Relaxed surfaces of W12Ta3MoN24 (Cm)

Miller indices refer to the conventional cell with roughly a = 5.0 Å, b = 8.7 Å, c = 20.4 Å, beta = 90.0°. A slab's termination, or an adsorbate's site, needn't be the most stable one. Unless it was free, the lattice is the bulk crystal's, which may come from another functional.

A (010) slab with MoN20Ta3W8 beyond the crystal's formula (3 Mo, 68 N, 9 Ta and 32 W atoms), relaxed in r2SCAN:
112
Lattice="5.0028 0 0 -0.0016 20.4202 0 0 0 26.5597" pbc="T T F"
N 3.25 6.307 7.575
W 1.932 7.652 7.561
N 3.276 8.938 7.619
N 1.724 11.508 7.577
W 3.084 12.834 7.63
N 1.751 14.184 7.607
N 1.632 3.549 7.707
N 3.399 19.138 7.801
N 0.873 6.392 8.835
W 0.596 2.733 8.942
Ta 2.462 4.968 8.918
W 4.212 7.616 8.933
N 0.88 8.856 8.879
N 4.076 11.53 8.945
W 0.689 12.794 8.884
Mo 4.505 18.17 8.924
N 4.112 1.249 8.982
N 4.064 14.053 8.973
N 0.952 16.701 8.999
N 4.109 3.83 9.102
Ta 2.447 10.266 9.069
N 0.958 19.274 9.099
Ta 2.312 15.314 9.207
W 2.768 20.385 9.176
N 1.648 1.313 10.198
N 3.409 16.771 10.193
N 3.296 6.36 10.316
N 3.315 8.847 10.349
N 1.614 3.762 10.382
W 1.638 7.601 10.425
N 1.608 11.53 10.363
N 1.608 14.007 10.407
W 3.306 2.499 10.488
W 3.332 12.766 10.455
W 1.719 17.892 10.466
N 3.411 19.206 10.458
W 0.79 2.466 11.814
W 4.155 7.594 11.794
W 0.797 12.745 11.825
W 4.245 17.887 11.824
N 4.15 1.195 11.885
N 4.14 3.721 11.903
N 0.818 6.327 11.854
N 0.811 8.859 11.868
N 4.153 11.487 11.882
N 4.155 14.029 11.886
N 0.88 16.643 11.869
N 0.862 19.17 11.902
W 0.035 0.004 13.28
N 1.611 1.19 13.28
W 3.244 2.465 13.28
N 1.572 3.722 13.28
Ta 0.004 5.098 13.28
N 3.371 6.334 13.28
W 1.714 7.598 13.28
N 3.377 8.851 13.28
Ta 4.982 10.155 13.28
N 1.585 11.476 13.28
W 3.256 12.745 13.28
N 1.608 14.005 13.28
Ta 5.001 15.268 13.28
N 3.456 16.624 13.28
Mo 1.78 17.9 13.28
N 3.469 19.138 13.28
N 4.15 1.195 14.675
W 0.79 2.466 14.746
N 4.14 3.721 14.657
N 0.818 6.327 14.705
N 0.811 8.859 14.692
N 4.153 11.487 14.678
W 0.797 12.745 14.735
N 4.155 14.029 14.673
N 0.88 16.643 14.691
W 4.245 17.887 14.736
N 0.862 19.17 14.658
W 4.155 7.594 14.765
W 3.306 2.499 16.072
W 1.638 7.601 16.135
W 3.332 12.766 16.105
W 1.719 17.892 16.094
N 3.411 19.206 16.101
N 1.614 3.762 16.178
N 3.296 6.36 16.244
N 3.315 8.847 16.211
N 1.608 11.53 16.197
N 1.608 14.007 16.153
N 1.648 1.313 16.361
N 3.409 16.771 16.367
Ta 2.312 15.314 17.353
W 2.768 20.385 17.384
N 4.109 3.83 17.458
Ta 2.447 10.266 17.491
N 0.958 19.274 17.461
N 4.112 1.249 17.578
W 0.596 2.733 17.618
Ta 2.462 4.968 17.642
W 4.212 7.616 17.627
N 4.076 11.53 17.615
N 4.064 14.053 17.586
N 0.952 16.701 17.561
Mo 4.505 18.17 17.636
N 0.873 6.392 17.725
N 0.88 8.856 17.681
W 0.689 12.794 17.675
N 3.399 19.138 18.758
N 1.632 3.549 18.852
N 3.276 8.938 18.941
W 3.084 12.834 18.93
N 3.25 6.307 18.985
W 1.932 7.652 18.999
N 1.724 11.508 18.983
N 1.751 14.184 18.953

A (010) slab with MoN22Ta3W10 beyond the crystal's formula (3 Mo, 70 N, 9 Ta and 34 W atoms), relaxed in r2SCAN:
116
Lattice="5.0028 0 0 -0.0016 20.4202 0 0 0 26.5597" pbc="T T F"
N 4.236 1.185 7.59
W 0.646 2.489 7.6
N 4.242 3.761 7.592
N 0.805 6.322 7.629
W 4.489 7.628 7.575
N 0.797 8.952 7.63
N 4.218 11.519 7.589
W 0.56 12.86 7.622
N 4.233 14.197 7.609
N 0.821 19.004 7.727
N 1.607 1.218 8.923
W 3.242 2.479 8.925
N 3.415 6.407 8.88
W 1.754 7.643 8.95
N 3.407 8.87 8.879
N 1.572 11.554 8.932
W 3.19 12.807 8.89
W 0.058 20.321 8.877
N 1.61 3.737 8.967
N 1.549 14.062 8.954
N 3.393 16.705 9.035
Mo 1.923 18.149 8.966
Ta 4.993 4.998 9.088
Ta 4.961 10.272 9.078
N 3.388 19.254 9.094
Ta 4.777 15.355 9.216
N 0.871 16.734 10.239
N 4.176 1.252 10.315
N 4.148 3.743 10.391
N 0.851 6.395 10.357
W 4.173 7.636 10.443
N 0.847 8.881 10.357
N 4.109 11.551 10.362
N 4.102 14.022 10.407
N 0.855 19.184 10.385
W 0.841 2.472 10.452
W 0.827 12.786 10.453
W 4.192 17.906 10.486
W 3.334 2.468 11.8
W 1.695 7.629 11.805
W 3.291 12.767 11.824
W 1.707 17.902 11.815
N 1.677 1.194 11.876
N 1.676 3.732 11.884
N 3.349 6.362 11.87
N 3.346 8.895 11.873
N 1.648 11.507 11.88
N 1.646 14.042 11.885
N 3.354 16.646 11.878
N 3.343 19.174 11.896
W 2.512 0.009 13.28
N 4.121 1.204 13.28
W 0.774 2.473 13.28
N 4.111 3.726 13.28
Ta 2.512 5.063 13.28
N 0.911 6.366 13.28
W 4.249 7.627 13.28
N 0.902 8.881 13.28
Ta 2.494 10.189 13.28
N 4.089 11.503 13.28
W 0.748 12.767 13.28
N 4.095 14.023 13.28
Ta 2.493 15.324 13.28
N 0.924 16.64 13.28
Mo 4.257 17.908 13.28
N 0.946 19.162 13.28
N 1.677 1.194 14.683
N 1.676 3.732 14.676
N 3.349 6.362 14.689
N 3.346 8.895 14.686
N 1.648 11.507 14.68
W 3.291 12.767 14.735
N 1.646 14.042 14.674
N 3.354 16.646 14.682
W 1.707 17.902 14.745
N 3.343 19.174 14.664
W 3.334 2.468 14.76
W 1.695 7.629 14.755
W 0.841 2.472 16.108
W 4.173 7.636 16.116
W 0.827 12.786 16.106
W 4.192 17.906 16.074
N 4.176 1.252 16.245
N 4.148 3.743 16.169
N 0.851 6.395 16.203
N 0.847 8.881 16.203
N 4.109 11.551 16.198
N 4.102 14.022 16.152
N 0.855 19.184 16.174
N 0.871 16.734 16.321
Ta 4.777 15.355 17.344
Ta 4.993 4.998 17.472
Ta 4.961 10.272 17.481
N 3.393 16.705 17.525
N 3.388 19.254 17.466
N 1.607 1.218 17.637
W 3.242 2.479 17.635
N 1.61 3.737 17.592
W 1.754 7.643 17.61
N 1.572 11.554 17.628
N 1.549 14.062 17.605
Mo 1.923 18.149 17.594
N 3.415 6.407 17.679
N 3.407 8.87 17.681
W 3.19 12.807 17.67
W 0.058 20.321 17.683
N 0.821 19.004 18.833
N 0.805 6.322 18.931
N 0.797 8.952 18.929
W 0.56 12.86 18.938
N 4.236 1.185 18.97
W 0.646 2.489 18.96
N 4.242 3.761 18.968
W 4.489 7.628 18.985
N 4.218 11.519 18.971
N 4.233 14.197 18.951

A (010) slab with N42Ta6W20 beyond the crystal's formula (1 Mo, 66 N, 9 Ta and 32 W atoms), relaxed in r2SCAN:
108
Lattice="5.0028 0 0 -0.0016 20.4202 0 0 0 26.5597" pbc="T T F"
N 3.286 6.308 7.575
W 1.968 7.632 7.56
N 3.31 8.94 7.624
N 1.733 11.5 7.619
W 3.072 12.839 7.603
N 1.768 14.146 7.644
N 1.633 3.531 7.694
N 0.91 6.4 8.819
N 1.414 19.31 8.807
W 0.588 2.691 8.927
Ta 2.484 4.911 8.892
W 4.243 7.606 8.933
N 0.913 8.858 8.884
N 4.113 11.534 8.911
W 0.755 12.78 8.928
N 4.125 14.019 8.918
N 4.134 1.266 8.951
N 1.052 16.641 9.03
N 4.153 3.863 9.09
Ta 2.507 10.217 9.091
Ta 2.435 15.373 9.272
W 2.736 20.407 9.445
W 1.611 17.921 10.249
N 1.678 1.333 10.307
N 3.321 6.379 10.307
N 1.638 3.767 10.364
W 1.666 7.607 10.428
N 3.35 8.86 10.367
N 1.65 11.525 10.371
N 1.663 14.002 10.411
N 3.259 16.742 10.414
W 3.343 2.548 10.489
W 3.361 12.754 10.456
N 3.282 19.21 10.63
W 0.799 2.49 11.83
W 4.185 7.602 11.794
W 0.814 12.754 11.825
N 0.726 16.663 11.849
W 4.095 17.861 11.847
N 0.72 19.151 11.838
N 4.159 1.238 11.902
N 4.158 3.758 11.905
N 0.847 6.341 11.855
N 0.84 8.867 11.867
N 4.171 11.484 11.881
N 4.166 14.015 11.882
N 1.583 1.19 13.28
W 3.254 2.495 13.28
N 1.591 3.746 13.28
Ta 0.022 5.095 13.28
N 3.398 6.35 13.28
W 1.744 7.608 13.28
N 3.406 8.859 13.28
Ta 0.005 10.161 13.28
N 1.602 11.488 13.28
W 3.27 12.747 13.28
N 1.605 14.023 13.28
Ta 0.014 15.329 13.28
N 3.333 16.619 13.28
Mo 1.637 17.922 13.28
N 3.352 19.154 13.28
W 0.028 20.345 13.28
N 4.159 1.238 14.658
W 0.799 2.49 14.73
N 4.158 3.758 14.655
N 0.847 6.341 14.705
N 0.84 8.867 14.692
N 4.171 11.484 14.679
W 0.814 12.754 14.735
N 4.166 14.015 14.678
N 0.726 16.663 14.711
W 4.095 17.861 14.712
N 0.72 19.151 14.722
W 4.185 7.602 14.766
N 3.282 19.21 15.93
W 3.343 2.548 16.071
W 1.666 7.607 16.132
W 3.361 12.754 16.104
N 1.663 14.002 16.149
N 3.259 16.742 16.146
N 1.638 3.767 16.196
N 3.35 8.86 16.193
N 1.65 11.525 16.188
N 1.678 1.333 16.253
N 3.321 6.379 16.253
W 1.611 17.921 16.311
W 2.736 20.407 17.114
Ta 2.435 15.373 17.288
N 4.153 3.863 17.47
Ta 2.507 10.217 17.468
N 1.052 16.641 17.53
N 4.134 1.266 17.609
W 0.588 2.691 17.633
W 4.243 7.606 17.626
N 4.113 11.534 17.649
W 0.755 12.78 17.631
N 4.125 14.019 17.642
Ta 2.484 4.911 17.667
N 0.91 6.4 17.741
N 0.913 8.858 17.676
N 1.414 19.31 17.753
N 1.633 3.531 18.866
N 3.31 8.94 18.936
N 1.733 11.5 18.941
N 1.768 14.146 18.916
N 3.286 6.308 18.985
W 1.968 7.632 19
W 3.072 12.839 18.957

A (010) slab with MoN22Ta3W8 beyond the crystal's formula (3 Mo, 70 N, 9 Ta and 32 W atoms), relaxed in r2SCAN:
114
Lattice="5.0028 0 0 -0.0016 20.4202 0 0 0 26.5597" pbc="T T F"
N 1.453 1.096 7.572
N 3.326 6.321 7.611
W 1.972 7.551 7.585
N 3.29 8.943 7.645
N 1.673 11.518 7.635
W 3.006 12.866 7.604
N 1.683 14.179 7.646
N 1.509 3.806 7.678
N 3.274 19.043 7.74
W 2.466 0.169 8.707
W 0.725 2.545 8.771
N 0.906 6.444 8.833
N 4.055 1.294 8.93
Ta 2.574 4.81 8.946
N 0.89 8.886 8.904
N 4.056 11.568 8.883
W 0.708 12.789 8.935
N 4.047 14.031 8.884
Mo 4.385 18.274 8.947
N 4.166 3.748 9.034
W 4.234 7.64 8.953
N 0.876 16.724 9.025
Ta 2.462 10.187 9.084
Ta 2.25 15.424 9.223
N 0.885 19.275 9.163
N 1.724 1.279 10.242
N 3.369 16.72 10.239
N 1.739 3.679 10.349
N 3.325 6.42 10.322
W 3.427 2.433 10.443
W 1.664 7.63 10.441
N 3.332 8.898 10.391
N 1.62 11.555 10.363
N 1.614 14.028 10.413
N 3.336 19.143 10.407
W 3.32 12.786 10.452
W 1.701 17.916 10.471
W 0.897 2.447 11.786
W 4.19 7.605 11.793
W 0.78 12.766 11.821
W 4.209 17.896 11.796
N 4.239 1.182 11.878
N 4.245 3.706 11.885
N 0.852 6.348 11.864
N 0.839 8.871 11.883
N 4.139 11.499 11.873
N 4.14 14.033 11.883
N 0.862 16.637 11.875
N 0.86 19.162 11.9
N 1.665 1.196 13.28
W 3.329 2.454 13.28
N 1.661 3.701 13.28
Ta 0.043 5.025 13.28
N 3.43 6.343 13.28
W 1.759 7.605 13.28
N 3.41 8.848 13.28
Ta 4.993 10.178 13.28
N 1.576 11.497 13.28
W 3.242 12.761 13.28
N 1.585 14.014 13.28
Ta 0.017 15.361 13.28
N 3.434 16.65 13.28
Mo 1.769 17.889 13.28
N 3.474 19.136 13.28
W 0.053 20.388 13.28
N 4.239 1.182 14.682
N 4.245 3.706 14.675
N 0.852 6.348 14.696
N 0.839 8.871 14.676
N 4.139 11.499 14.687
W 0.78 12.766 14.739
N 4.14 14.033 14.677
N 0.862 16.637 14.685
N 0.86 19.162 14.66
W 0.897 2.447 14.774
W 4.19 7.605 14.766
W 4.209 17.896 14.764
W 3.427 2.433 16.116
W 1.664 7.63 16.119
W 3.32 12.786 16.107
N 1.614 14.028 16.147
W 1.701 17.916 16.088
N 1.739 3.679 16.211
N 3.325 6.42 16.238
N 3.332 8.898 16.169
N 1.62 11.555 16.196
N 3.336 19.143 16.153
N 1.724 1.279 16.318
N 3.369 16.72 16.321
Ta 2.25 15.424 17.336
N 0.885 19.275 17.396
N 4.166 3.748 17.526
Ta 2.462 10.187 17.476
N 0.876 16.724 17.535
N 4.055 1.294 17.629
Ta 2.574 4.81 17.614
W 4.234 7.64 17.606
W 0.708 12.789 17.625
Mo 4.385 18.274 17.612
N 0.906 6.444 17.727
N 0.89 8.886 17.656
N 4.056 11.568 17.677
N 4.047 14.031 17.676
W 0.725 2.545 17.788
W 2.466 0.169 17.853
N 3.274 19.043 18.819
N 1.509 3.806 18.882
N 3.326 6.321 18.949
N 3.29 8.943 18.914
N 1.673 11.518 18.925
N 1.683 14.179 18.914
N 1.453 1.096 18.987
W 1.972 7.551 18.975
W 3.006 12.866 18.955

A (010) slab with MoN18Ta3W8 beyond the crystal's formula (3 Mo, 66 N, 9 Ta and 32 W atoms), relaxed in r2SCAN:
110
Lattice="5.0028 0 0 -0.0016 20.4202 0 0 0 26.5597" pbc="T T F"
N 3.267 6.221 7.617
W 1.94 7.573 7.617
N 3.284 8.898 7.592
N 1.742 11.515 7.587
W 3.091 12.839 7.615
N 1.759 14.185 7.606
N 1.672 1.336 7.755
W 0.561 2.243 8.94
N 0.948 6.356 8.949
W 4.301 7.619 8.898
N 0.924 8.864 8.916
N 4.098 11.552 8.925
W 0.719 12.799 8.892
N 4.079 14.063 8.947
N 4.1 3.687 8.978
N 0.944 16.718 8.97
Mo 4.384 18.093 9.001
N 0.869 19.241 8.966
W 2.385 0.051 9.065
N 4.108 1.1 9.083
Ta 2.508 10.215 9.055
Ta 2.725 5.062 9.205
Ta 2.316 15.336 9.201
N 1.613 3.631 10.184
N 3.378 8.867 10.34
N 1.64 11.553 10.342
N 3.382 16.741 10.267
N 1.627 1.199 10.415
N 3.395 6.389 10.407
W 1.674 7.634 10.445
W 3.346 12.789 10.448
N 1.621 14.03 10.405
W 1.687 17.932 10.424
N 3.319 19.192 10.388
W 3.31 2.481 10.471
W 0.776 2.501 11.822
W 4.206 7.651 11.819
W 0.81 12.78 11.82
W 4.175 17.937 11.804
N 4.143 1.238 11.915
N 4.133 3.76 11.876
N 0.852 6.369 11.88
N 0.851 8.909 11.875
N 4.166 11.52 11.879
N 4.166 14.059 11.883
N 0.84 16.695 11.864
N 0.822 19.214 11.874
N 1.566 1.246 13.28
W 3.234 2.512 13.28
N 1.576 3.771 13.28
Ta 0.014 5.123 13.28
N 3.404 6.391 13.28
W 1.748 7.648 13.28
N 3.41 8.913 13.28
Ta 0.008 10.214 13.28
N 1.607 11.522 13.28
W 3.268 12.784 13.28
N 1.608 14.049 13.28
Ta 0.002 15.331 13.28
N 3.422 16.68 13.28
Mo 1.736 17.945 13.28
N 3.403 19.197 13.28
W 0.011 20.371 13.28
N 4.143 1.238 14.645
W 0.776 2.501 14.737
N 4.133 3.76 14.684
N 0.852 6.369 14.68
W 4.206 7.651 14.74
N 0.851 8.909 14.684
N 4.166 11.52 14.681
W 0.81 12.78 14.739
N 4.166 14.059 14.677
N 0.84 16.695 14.695
N 0.822 19.214 14.686
W 4.175 17.937 14.756
N 1.627 1.199 16.145
W 3.31 2.481 16.089
W 1.674 7.634 16.115
W 3.346 12.789 16.112
W 1.687 17.932 16.136
N 3.395 6.389 16.153
N 3.378 8.867 16.22
N 1.64 11.553 16.218
N 1.621 14.03 16.155
N 3.319 19.192 16.172
N 3.382 16.741 16.293
N 1.613 3.631 16.376
Ta 2.725 5.062 17.355
Ta 2.316 15.336 17.359
W 2.385 0.051 17.495
N 4.108 1.1 17.477
Ta 2.508 10.215 17.505
W 0.561 2.243 17.62
N 4.1 3.687 17.581
N 0.948 6.356 17.61
N 0.924 8.864 17.643
N 4.098 11.552 17.634
N 4.079 14.063 17.612
N 0.944 16.718 17.59
Mo 4.384 18.093 17.559
N 0.869 19.241 17.594
W 4.301 7.619 17.662
W 0.719 12.799 17.668
N 1.672 1.336 18.805
N 3.267 6.221 18.943
W 1.94 7.573 18.943
W 3.091 12.839 18.944
N 3.284 8.898 18.968
N 1.742 11.515 18.973
N 1.759 14.185 18.954

A (010) slab (3 Mo, 72 N, 9 Ta and 36 W atoms), relaxed in r2SCAN:
120
Lattice="5.0028 0 0 -0.0016 20.4202 0 0 0 26.5597" pbc="T T F"
N 4.225 1.21 7.621
W 0.597 2.503 7.6
N 4.239 3.794 7.599
N 0.805 6.331 7.615
W 4.47 7.63 7.59
N 0.799 8.949 7.623
N 4.202 11.465 7.638
W 0.511 12.789 7.578
N 4.191 14.085 7.627
N 0.727 16.617 7.552
W 4.359 17.908 7.62
N 0.748 19.225 7.553
W 3.228 2.5 8.927
N 3.424 6.401 8.915
W 1.781 7.635 8.935
N 3.422 8.878 8.924
N 1.588 11.55 8.901
N 1.588 14.013 8.885
Mo 1.778 17.931 8.892
N 1.605 1.236 8.955
N 1.607 3.748 8.956
W 3.239 12.785 8.951
N 3.409 16.667 8.983
N 3.409 19.185 8.981
W 0.048 20.361 9.04
Ta 0.007 5.04 9.101
Ta 0.014 10.194 9.123
Ta 0.04 15.424 9.083
N 4.153 1.26 10.341
N 4.139 3.753 10.381
N 0.876 6.398 10.365
N 0.881 8.884 10.382
N 4.139 11.535 10.378
W 0.824 12.783 10.448
N 4.145 14.017 10.352
N 0.845 16.673 10.398
N 0.842 19.177 10.389
W 0.832 2.495 10.456
W 4.183 7.636 10.453
W 4.14 17.922 10.468
W 3.318 2.494 11.806
W 1.709 7.635 11.813
W 3.3 12.787 11.81
W 1.661 17.922 11.814
N 1.667 1.224 11.887
N 1.665 3.759 11.883
N 3.36 6.369 11.877
N 3.357 8.903 11.881
N 1.651 11.518 11.877
N 1.646 14.052 11.872
N 3.31 16.663 11.874
N 3.305 19.196 11.881
W 2.506 0.006 13.28
N 4.103 1.224 13.28
W 0.764 2.498 13.28
N 4.106 3.747 13.28
Ta 2.512 5.075 13.28
N 0.915 6.376 13.28
W 4.258 7.637 13.28
N 0.915 8.893 13.28
Ta 2.504 10.212 13.28
N 4.092 11.531 13.28
W 0.749 12.784 13.28
N 4.093 14.047 13.28
Ta 2.491 15.341 13.28
N 0.893 16.666 13.28
Mo 4.214 17.927 13.28
N 0.905 19.189 13.28
N 1.667 1.224 14.673
N 1.665 3.759 14.677
N 3.36 6.369 14.682
W 1.709 7.635 14.746
N 3.357 8.903 14.679
N 1.651 11.518 14.683
W 3.3 12.787 14.75
N 1.646 14.052 14.688
N 3.31 16.663 14.685
W 1.661 17.922 14.745
N 3.305 19.196 14.679
W 3.318 2.494 14.754
W 0.832 2.495 16.104
W 4.183 7.636 16.107
W 0.824 12.783 16.111
W 4.14 17.922 16.092
N 4.153 1.26 16.218
N 4.139 3.753 16.178
N 0.876 6.398 16.195
N 0.881 8.884 16.178
N 4.139 11.535 16.181
N 4.145 14.017 16.208
N 0.845 16.673 16.162
N 0.842 19.177 16.171
Ta 0.014 10.194 17.437
Ta 0.007 5.04 17.459
Ta 0.04 15.424 17.477
W 0.048 20.361 17.52
N 1.605 1.236 17.605
W 3.228 2.5 17.633
N 1.607 3.748 17.603
N 3.424 6.401 17.645
W 1.781 7.635 17.625
N 3.422 8.878 17.636
W 3.239 12.785 17.609
N 3.409 16.667 17.577
N 3.409 19.185 17.579
N 1.588 11.55 17.658
N 1.588 14.013 17.675
Mo 1.778 17.931 17.668
N 4.225 1.21 18.939
N 0.805 6.331 18.944
N 0.799 8.949 18.937
N 4.202 11.465 18.922
N 4.191 14.085 18.932
W 4.359 17.908 18.94
W 0.597 2.503 18.959
N 4.239 3.794 18.96
W 4.47 7.63 18.97
W 0.511 12.789 18.982
N 0.727 16.617 19.008
N 0.748 19.225 19.006
